Relaxed crystal structures

Mg2In2S5 (P-3m1), relaxed in rev-vdW-DF2:
{"group": "P-3m1", "cell": {"a": 3.862, "c": 15.677}, "sites": [["Mg", "2d", "1/3", "2/3", 0.0954], ["In", "2d", "1/3", "2/3", 0.6708], ["S", "1a", 0, 0, 0], ["S", "2d", "1/3", "2/3", 0.4041], ["S", "2d", "1/3", "2/3", 0.8236]]}

Mg2Ga2S5 (P-3m1), relaxed in rev-vdW-DF2:
{"group": "P-3m1", "cell": {"a": 3.715, "c": 15.264}, "sites": [["Mg", "2d", "1/3", "2/3", 0.0992], ["Ga", "2d", "1/3", "2/3", 0.6693], ["S", "1a", 0, 0, 0], ["S", "2d", "1/3", "2/3", 0.3971], ["S", "2d", "1/3", "2/3", 0.8136]]}

Mg2Al2S5 (P-3m1), relaxed in rev-vdW-DF2:
{"group": "P-3m1", "cell": {"a": 3.696, "c": 15.213}, "sites": [["Mg", "2d", "1/3", "2/3", 0.0995], ["Al", "2d", "1/3", "2/3", 0.6683], ["S", "1a", 0, 0, 0], ["S", "2d", "1/3", "2/3", 0.3954], ["S", "2d", "1/3", "2/3", 0.8109]]}

Mg2In2Se5 (P-3m1), relaxed in rev-vdW-DF2:
{"group": "P-3m1", "cell": {"a": 4.051, "c": 16.466}, "sites": [["Mg", "2d", "1/3", "2/3", 0.0962], ["In", "2d", "1/3", "2/3", 0.6706], ["Se", "1a", 0, 0, 0], ["Se", "2d", "1/3", "2/3", 0.4062], ["Se", "2d", "1/3", "2/3", 0.824]]}

Mg2Ga2Te5 (P-3m1), relaxed in rev-vdW-DF2:
{"group": "P-3m1", "cell": {"a": 4.252, "c": 17.344}, "sites": [["Mg", "2d", "1/3", "2/3", 0.1005], ["Ga", "2d", "1/3", "2/3", 0.6667], ["Te", "1a", 0, 0, 0], ["Te", "2d", "1/3", "2/3", 0.4031], ["Te", "2d", "1/3", "2/3", 0.8146]]}

Mg2In2Te5 (P-3m1), relaxed in rev-vdW-DF2:
{"group": "P-3m1", "cell": {"a": 4.37, "c": 17.788}, "sites": [["Mg", "2d", "1/3", "2/3", 0.0972], ["In", "2d", "1/3", "2/3", 0.6692], ["Te", "1a", 0, 0, 0], ["Te", "2d", "1/3", "2/3", 0.4078], ["Te", "2d", "1/3", "2/3", 0.8233]]}

Ca2In2Te5 (P-3m1), relaxed in rev-vdW-DF2:
{"group": "P-3m1", "cell": {"a": 4.497, "c": 18.29}, "sites": [["Ca", "2d", "1/3", "2/3", 0.1001], ["In", "2d", "1/3", "2/3", 0.66], ["Te", "1a", 0, 0, 0], ["Te", "2d", "1/3", "2/3", 0.411], ["Te", "2d", "1/3", "2/3", 0.8086]]}
